Relaxed surfaces of CrZn7Sn3InN11O (Pmn21)

Miller indices refer to the conventional cell with roughly a = 6.7 Å, b = 17.1 Å, c = 5.4 Å. A slab's termination, or an adsorbate's site, needn't be the most stable one. Unless it was free, the lattice is the bulk crystal's, which may come from another functional.

A (010) slab (2 Cr, 2 In, 22 N, 2 O, 6 Sn and 14 Zn atoms), relaxed in r2SCAN with the first 16 atoms held:
48
Lattice="5.387 0 0 0 6.6577 0 0 0 29.5295" pbc="T T F"
Zn 2.686 1.637 12.431
N 4.71 1.671 12.443
Zn 2.686 5.02 12.431
N 4.71 4.986 12.443
Sn 0.053 0 13.361
N 2.079 0 13.433
Sn 0.014 3.329 13.425
N 2.076 3.329 13.431
O 4.829 0 15.33
Sn 2.691 3.329 15.434
N 4.757 3.329 15.389
In 2.659 0 15.465
Zn 0.036 1.733 16.459
N 2.025 1.719 16.488
Zn 0.036 4.925 16.459
N 2.025 4.939 16.488
N 4.689 1.868 7.26
N 4.689 4.79 7.26
Zn 2.758 1.727 7.46
Zn 2.758 4.931 7.46
Zn 5.341 0 7.826
N 1.715 3.329 7.876
Cr 5.316 3.329 7.907
N 1.992 0 8.036
N 4.713 3.329 9.633
Cr 2.598 0 9.741
N 4.312 0 9.733
Zn 2.67 3.329 9.805
N 2.008 1.48 10.503
Zn 5.33 1.653 10.499
Zn 5.33 5.005 10.499
N 2.008 5.178 10.503
N 4.708 1.63 18.302
N 4.708 5.028 18.302
Zn 2.714 1.613 18.351
Zn 2.714 5.045 18.351
Sn 0.014 0 19.289
In 5.366 3.329 19.333
N 2.07 0 19.394
O 2.141 3.329 19.482
N 4.75 0 21.301
Sn 2.693 0 21.404
N 4.75 3.329 21.414
Sn 2.719 3.329 21.529
Zn 0.131 1.657 22.037
Zn 0.131 5.001 22.037
N 2.015 1.646 22.359
N 2.015 5.012 22.359

A (120) slab (4 Cr, 4 In, 44 N, 4 O, 12 Sn and 28 Zn atoms), relaxed in r2SCAN:
96
Lattice="5.387 0 0 0 21.6784 0 0 0 25.1034" pbc="T T F"
O 2.138 15.314 7.137
In 0.065 15.419 7.191
N 2.005 11.919 7.474
N 4.75 17.303 7.612
Zn 2.889 16.982 7.889
Zn 0.191 11.998 7.995
Sn 2.718 13.624 8.199
N 4.751 13.768 8.199
N 1.953 8.784 8.466
Zn 0.062 9.002 8.697
Zn 2.701 10.581 8.688
N 1.961 6.049 8.837
Zn 0.049 5.985 8.904
Sn 0.088 2.554 9.012
N 2.07 2.602 8.976
N 4.636 10.708 9.118
N 1.992 20.839 9.138
Cr 2.591 7.529 9.388
N 4.385 7.521 9.363
Zn 0.143 20.857 9.51
N 4.676 4.318 9.649
N 2.058 17.463 9.605
Sn 5.382 17.53 9.571
Zn 2.664 4.391 9.663
Sn 2.649 0.855 9.956
N 4.718 0.952 10.002
Zn 2.745 19.329 10.006
N 2.021 14.096 10.126
Zn 5.378 14.08 10.199
N 4.692 19.293 10.308
N 1.552 10.972 10.744
Cr 5.246 10.991 10.793
Sn 2.703 15.889 10.826
N 4.766 15.936 10.805
N 1.99 7.8 11.09
Zn 5.345 7.885 11.236
N 4.657 12.56 11.344
Zn 2.61 12.604 11.379
Sn 0.026 4.595 11.605
N 2.048 4.567 11.601
Zn 2.591 9.547 11.837
N 4.644 9.692 11.813
N 2.009 1.091 11.934
Zn 0.024 1.127 11.992
Zn 2.645 6.362 12.316
In 5.315 19.573 12.325
N 4.678 6.335 12.373
O 2.084 19.494 12.435
O 4.778 2.998 12.669
N 1.985 16.156 12.731
In 2.621 2.918 12.778
Zn 5.338 16.129 12.787
Zn 2.718 21.364 13.111
N 4.703 21.4 13.17
N 1.951 12.799 13.29
Zn 5.285 12.944 13.267
Sn 2.719 17.896 13.499
N 4.742 17.924 13.502
Zn 5.304 9.887 13.725
N 1.964 9.931 13.76
Zn 2.651 14.606 13.867
N 4.684 14.691 14.013
Sn 0.009 6.602 14.278
N 2.072 6.555 14.298
Cr 2.553 11.5 14.311
N 4.245 11.519 14.36
N 1.998 3.198 14.796
Zn 2.684 8.411 14.904
N 4.715 8.395 14.977
Zn 0.052 3.162 15.097
N 2.025 21.539 15.101
Sn 5.343 21.636 15.147
Zn 5.358 18.1 15.44
Sn 2.689 4.961 15.533
N 4.752 5.028 15.499
N 1.982 18.173 15.454
Zn 2.836 1.634 15.594
N 1.691 14.97 15.74
Cr 5.284 14.962 15.715
N 4.686 1.652 15.966
N 1.942 11.783 15.986
Sn 2.782 19.937 16.092
N 4.763 19.889 16.127
Zn 2.742 16.506 16.199
N 4.655 16.442 16.266
Zn 0.007 11.911 16.416
Zn 2.755 13.489 16.407
N 4.647 13.707 16.637
N 2.057 8.723 16.905
Sn 0.024 8.867 16.905
Zn 2.885 10.493 17.108
Zn 0.196 5.509 17.214
N 2.056 5.188 17.492
N 4.699 10.572 17.629
In 2.758 7.072 17.912
O 4.831 7.177 17.966

A (130) slab (6 Cr, 6 In, 66 N, 6 O, 18 Sn and 42 Zn atoms), relaxed in r2SCAN with the first 70 atoms held:
144
Lattice="5.387 0 0 0 26.2978 0 0 0 28.8767" pbc="T T F"
Sn 5.385 3.273 11.519
Zn 5.317 20.82 11.501
N 2.063 3.244 11.553
N 1.994 20.719 11.619
Zn 2.686 14.078 11.655
N 4.71 14.096 11.686
Zn 2.73 5.152 11.778
N 4.719 5.181 11.766
Zn 2.649 22.597 12.024
N 4.704 22.711 12.13
Zn 5.342 17.893 12.398
Zn 0.036 8.898 12.522
N 2.011 18.015 12.495
N 2.025 8.89 12.553
Zn 5.379 0.035 12.699
N 2.016 0.068 12.712
O 4.829 10.948 12.792
In 2.659 10.861 12.894
Cr 2.606 19.646 12.872
N 4.34 19.64 12.878
Sn 2.708 1.966 13.045
N 4.769 1.97 13.04
Sn 0.014 14.716 13.51
N 2.076 14.712 13.515
In 5.352 5.821 13.661
N 1.646 23.34 13.677
Cr 5.3 23.334 13.683
O 2.136 5.734 13.763
N 4.71 16.614 13.843
Zn 2.686 16.647 13.856
Zn 2.73 7.784 14.033
N 4.719 7.792 14.002
N 4.704 24.965 14.06
Zn 2.649 25.086 14.157
N 2.011 20.269 14.425
Zn 5.342 20.383 14.531
Zn 0.036 11.53 14.776
N 2.025 11.501 14.789
N 2.016 2.586 14.869
Zn 5.379 2.604 14.9
N 4.688 22.261 14.936
Sn 2.691 13.409 15.036
N 4.757 13.438 15.002
Zn 2.624 22.16 15.054
N 4.772 4.499 15.204
Sn 2.746 4.452 15.259
Sn 0.053 17.286 15.627
N 2.079 17.239 15.682
Sn 5.385 8.329 15.85
Zn 5.317 25.877 15.832
N 2.063 8.3 15.884
Zn 2.686 19.134 15.986
N 4.71 19.152 16.017
N 1.994 25.775 15.95
Zn 2.73 10.208 16.109
N 4.719 10.237 16.097
Zn 2.649 1.355 16.355
N 4.704 1.47 16.46
Zn 5.342 22.95 16.729
N 2.011 23.071 16.826
N 2.025 13.947 16.883
Zn 0.036 13.954 16.853
N 2.016 5.125 17.043
Zn 5.379 5.091 17.03
O 4.829 16.005 17.123
In 2.659 15.917 17.225
Cr 2.606 24.703 17.202
N 4.34 24.697 17.209
Sn 2.708 7.022 17.376
N 4.769 7.026 17.371
N 1.947 15.848 7.466
Zn 0.051 16.168 7.636
Zn 2.745 17.564 7.949
N 4.631 17.914 7.861
Zn 0.047 13.132 8.441
N 1.975 13.172 8.377
N 4.395 14.749 8.524
Cr 2.6 14.74 8.59
Sn 0.096 9.682 9.291
N 2.081 9.719 9.303
N 1.675 18.485 9.298
Cr 5.287 18.49 9.345
O 2.143 0.688 9.525
In 0.071 0.789 9.516
Zn 2.681 11.64 9.478
N 4.705 11.577 9.474
N 4.758 2.713 9.624
N 4.664 19.998 9.795
Zn 2.894 2.472 9.951
Zn 2.739 19.952 9.994
N 2.046 15.333 10.218
Zn 5.378 15.459 10.321
N 2.04 6.347 10.392
N 2.062 23.692 10.466
Zn 0.169 6.487 10.607
N 4.733 8.354 10.641
N 4.712 17.308 10.611
Sn 2.657 8.216 10.665
Zn 2.666 17.163 10.769
Zn 0.211 23.876 10.829
N 4.757 25.652 10.814
Sn 2.717 25.521 10.892
Sn 0.065 12.238 11.326
N 2.086 12.187 11.353
Sn 0.025 19.839 17.825
N 2.093 19.806 17.86
Cr 5.306 2.074 18.046
In 5.36 10.939 18
N 1.723 2.077 18.083
O 2.152 10.812 18.136
Zn 2.769 3.687 18.189
Zn 2.715 21.736 18.198
N 4.745 21.722 18.242
N 4.687 3.654 18.26
Zn 2.755 12.853 18.361
N 4.747 12.899 18.41
N 1.987 25.271 18.777
Zn 2.783 0.737 19.01
Zn 0.129 7.86 18.984
N 2.013 16.631 19.101
Zn 0.007 25.458 19.099
N 4.674 1.008 19.19
N 2.025 7.647 19.192
Zn 0.048 16.657 19.278
N 4.763 18.563 19.344
Sn 2.706 18.512 19.414
N 4.769 9.553 19.599
Sn 2.735 9.464 19.66
N 2.085 22.375 20.107
Sn 0.052 22.52 20.062
Zn 2.921 24.148 20.083
N 2.058 13.507 20.249
Sn 5.378 13.651 20.264
Zn 2.863 15.352 20.287
N 4.745 24.318 20.541
N 4.716 15.487 20.615
Zn 0.214 19.3 20.957
Zn 0.123 10.498 21.139
N 2.071 19.044 21.31
N 2.016 10.285 21.392
In 2.787 20.964 21.432
O 4.857 21.066 21.431
Sn 2.822 12.122 21.523
N 4.798 12.218 21.688

A (110) slab (4 Cr, 4 In, 44 N, 4 O, 12 Sn and 28 Zn atoms), relaxed in r2SCAN with the first 36 atoms held:
96
Lattice="5.387 0 0 0 18.357 0 0 0 26.9585" pbc="T T F"
N 2.016 7.584 11.445
Zn 5.379 7.561 11.417
Zn 2.624 2.771 11.525
N 4.688 2.916 11.468
N 2.063 10.931 11.921
Sn 5.385 10.973 11.905
N 4.704 5.713 11.972
Zn 2.649 5.774 12.114
Zn 0.036 14.301 12.469
N 2.025 14.27 12.466
Sn 2.708 9.1 12.633
N 4.769 9.106 12.631
Sn 0.014 17.708 12.855
N 2.076 17.702 12.858
Zn 2.73 12.507 13.02
N 4.719 12.538 13.023
Zn 5.342 2.677 13.374
N 2.011 2.738 13.517
Sn 2.691 15.835 13.584
N 4.757 15.877 13.568
N 4.71 0.867 14.044
N 1.994 5.535 14.021
Zn 5.317 5.68 13.964
Zn 2.686 0.89 14.071
N 2.016 8.786 14.534
Cr 2.606 3.999 14.619
N 4.34 3.99 14.622
Zn 5.379 8.788 14.57
O 2.136 12.083 15.044
In 5.352 12.209 14.995
Zn 2.649 7 15.264
N 4.704 7.051 15.411
Zn 0.036 15.459 15.443
N 2.025 15.438 15.467
N 4.772 10.315 15.733
Sn 2.746 10.248 15.759
Zn 0.028 0.157 7.546
N 1.944 0.419 7.578
N 4.686 16.756 7.77
N 1.981 3.137 8.016
Zn 2.85 17.114 8.086
N 2.034 6.403 8.175
Zn 0.084 3.211 8.277
N 4.404 1.611 8.437
Cr 2.615 1.661 8.521
Zn 0.211 6.306 8.647
Zn 2.734 4.739 8.859
O 2.132 9.65 8.924
In 0.083 9.727 8.928
N 1.996 12.949 9.184
N 4.687 4.696 9.262
Sn 2.71 7.764 9.455
N 4.747 7.883 9.464
Zn 0.157 13.009 9.502
Sn 0.022 16.459 9.625
N 2.048 16.444 9.761
Zn 2.697 11.346 9.944
N 4.683 11.324 9.978
N 2.022 1.386 10.229
Zn 5.364 1.355 10.329
In 2.624 14.505 10.386
O 4.801 14.643 10.431
Cr 5.307 4.449 10.93
N 1.622 4.466 10.916
Zn 2.686 17.977 10.927
N 4.709 17.918 10.955
N 2.059 0.535 15.985
Sn 0.024 0.593 15.963
Zn 2.77 13.773 16.224
N 1.976 3.73 16.264
N 4.753 13.777 16.278
Zn 5.344 3.822 16.429
O 4.784 17.129 16.612
In 2.643 17.004 16.721
Zn 2.692 2.067 17.124
N 1.715 6.813 17.132
Cr 5.296 6.815 17.088
N 4.704 2.074 17.215
Zn 2.762 5.177 17.309
N 4.668 5.313 17.578
Zn 5.371 9.95 17.659
N 2.008 10.023 17.711
N 4.678 8.099 18.027
Zn 2.758 8.194 17.977
N 2.064 13.409 18.182
Sn 5.377 13.502 18.24
N 4.787 11.552 18.74
Sn 2.801 11.596 18.768
N 2.028 16.729 18.808
N 2.06 1.804 19.06
Zn 2.885 14.996 19.11
Sn 0.024 1.89 19.168
Zn 0.094 16.643 19.171
N 4.73 14.932 19.486
Sn 2.818 0.036 19.634
N 4.794 0.022 19.856
